Relaxed crystal structures

PdZrTe4 (P2/m), relaxed in r2SCAN+rVV10:
{"group": "P2/m", "cell": {"a": 6.581, "b": 4.01, "c": 6.466, "beta": 86.63}, "sites": [["Zr", "1a", 0, 0, 0], ["Pd", "1e", 0.5, 0.5, 0], ["Te", "2m", 0.3473, 0, 0.2472], ["Te", "2n", 0.8168, 0.5, 0.2762]]}

RhZrTe4 (P2/m), relaxed in r2SCAN+rVV10:
{"group": "P2/m", "cell": {"a": 6.28, "b": 3.885, "c": 6.892, "beta": 87.67}, "sites": [["Zr", "1a", 0, 0, 0], ["Rh", "1e", 0.5, 0.5, 0], ["Te", "2m", 0.3553, 0, 0.2427], ["Te", "2n", 0.8133, 0.5, 0.2654]]}

ZrGeTe3 (R3m), relaxed in r2SCAN+rVV10:
{"group": "R3m", "cell": {"a": 3.991, "c": 32.052}, "sites": [["Zr", "3a", 0, 0, 0], ["Ge", "3a", 0, 0, 0.7996], ["Te", "3a", 0, 0, 0.6121], ["Te", "3a", 0, 0, 0.3896], ["Te", "3a", 0, 0, 0.1794]]}

Pd2ZrTe4 (P-3m1), relaxed in r2SCAN+rVV10:
{"group": "P-3m1", "cell": {"a": 4.02, "c": 11.804}, "sites": [["Zr", "1a", 0, 0, 0], ["Pd", "2c", 0, 0, 0.2836], ["Te", "2d", "1/3", "2/3", 0.1504], ["Te", "2d", "1/3", "2/3", 0.5922]]}

Ni2ZrTe4 (P-3m1), relaxed in r2SCAN+rVV10:
{"group": "P-3m1", "cell": {"a": 3.854, "c": 11.958}, "sites": [["Zr", "1a", 0, 0, 0], ["Ni", "2c", 0, 0, 0.2773], ["Te", "2d", "1/3", "2/3", 0.1572], ["Te", "2d", "1/3", "2/3", 0.6107]]}

ZrGeTe3 (R-3), relaxed in r2SCAN+rVV10:
{"group": "R-3", "cell": {"a": 7.237, "c": 20.301}, "sites": [["Zr", "6c", 0, 0, 0.1583], ["Ge", "6c", 0, 0, 0.3478], ["Te", "18f", 0.3208, 0.0098, 0.2496]]}

CuZrGeTe3 (R3m), relaxed in r2SCAN+rVV10:
{"group": "R3m", "cell": {"a": 4.125, "c": 31.897}, "sites": [["Zr", "3a", 0, 0, 0], ["Cu", "3a", 0, 0, 0.7494], ["Ge", "3a", 0, 0, 0.2081], ["Te", "3a", 0, 0, 0.6127], ["Te", "3a", 0, 0, 0.3902], ["Te", "3a", 0, 0, 0.8293]]}

CuZrTe2 (Pm), relaxed in r2SCAN+rVV10:
{"group": "Pm", "cell": {"a": 6.851, "b": 4.091, "c": 7.157, "beta": 91.97}, "sites": [["Cu", "1a", 0, 0, 0], ["Cu", "1b", 0.1125, 0.5, 0.4233], ["Zr", "1a", 0.4203, 0, 0.3078], ["Zr", "1b", 0.4422, 0.5, 0.713], ["Te", "1a", 0.1399, 0, 0.6339], ["Te", "1a", 0.6417, 0, 0.9451], ["Te", "1b", 0.1981, 0.5, 0.0777], ["Te", "1b", 0.7087, 0.5, 0.4189]]}

LiPdZrTe4 (P3m1), relaxed in r2SCAN+rVV10:
{"group": "P3m1", "cell": {"a": 4.002, "c": 12.99}, "sites": [["Zr", "1a", 0, 0, 0], ["Li", "1a", 0, 0, 0.2795], ["Pd", "1a", 0, 0, 0.5274], ["Te", "1b", "1/3", "2/3", 0.1401], ["Te", "1c", "2/3", "1/3", 0.416], ["Te", "1b", "1/3", "2/3", 0.6351], ["Te", "1c", "2/3", "1/3", 0.8655]]}

LiScZrTe4 (P3m1), relaxed in r2SCAN+rVV10:
{"group": "P3m1", "cell": {"a": 4.049, "c": 13.625}, "sites": [["Zr", "1a", 0, 0, 0], ["Li", "1a", 0, 0, 0.2773], ["Sc", "1a", 0, 0, 0.5255], ["Te", "1b", "1/3", "2/3", 0.1322], ["Te", "1c", "2/3", "1/3", 0.3922], ["Te", "1b", "1/3", "2/3", 0.6463], ["Te", "1c", "2/3", "1/3", 0.8744]]}

LiScZrTe4 (P3m1), relaxed in r2SCAN+D4:
{"group": "P3m1", "cell": {"a": 4.057, "c": 13.692}, "sites": [["Zr", "1a", 0, 0, 0], ["Li", "1a", 0, 0, 0.2778], ["Sc", "1a", 0, 0, 0.5244], ["Te", "1b", "1/3", "2/3", 0.1314], ["Te", "1c", "2/3", "1/3", 0.3915], ["Te", "1b", "1/3", "2/3", 0.6441], ["Te", "1c", "2/3", "1/3", 0.8753]]}

LiYZrTe4 (P3m1), relaxed in r2SCAN+D4:
{"group": "P3m1", "cell": {"a": 4.156, "c": 13.852}, "sites": [["Zr", "1a", 0, 0, 0], ["Li", "1a", 0, 0, 0.2742], ["Y", "1a", 0, 0, 0.525], ["Te", "1b", "1/3", "2/3", 0.1273], ["Te", "1c", "2/3", "1/3", 0.3816], ["Te", "1b", "1/3", "2/3", 0.653], ["Te", "1c", "2/3", "1/3", 0.8805]]}

NaScZrTe4 (R3m), relaxed in r2SCAN+rVV10:
{"group": "R3m", "cell": {"a": 4.077, "c": 42.685}, "sites": [["Zr", "3a", 0, 0, 0], ["Na", "3a", 0, 0, 0.4281], ["Sc", "3a", 0, 0, 0.849], ["Te", "3a", 0, 0, 0.2937], ["Te", "3a", 0, 0, 0.7087], ["Te", "3a", 0, 0, 0.1409], ["Te", "3a", 0, 0, 0.5544]]}

Be3ZrTe5 (P3m1), relaxed in r2SCAN:
{"group": "P3m1", "cell": {"a": 3.995, "c": 16.486}, "sites": [["Zr", "1a", 0, 0, 0], ["Be", "1b", "1/3", "2/3", 0.2604], ["Be", "1c", "2/3", "1/3", 0.4588], ["Be", "1a", 0, 0, 0.6581], ["Te", "1b", "1/3", "2/3", 0.1098], ["Te", "1c", "2/3", "1/3", 0.3068], ["Te", "1a", 0, 0, 0.5058], ["Te", "1b", "1/3", "2/3", 0.7054], ["Te", "1c", "2/3", "1/3", 0.895]]}
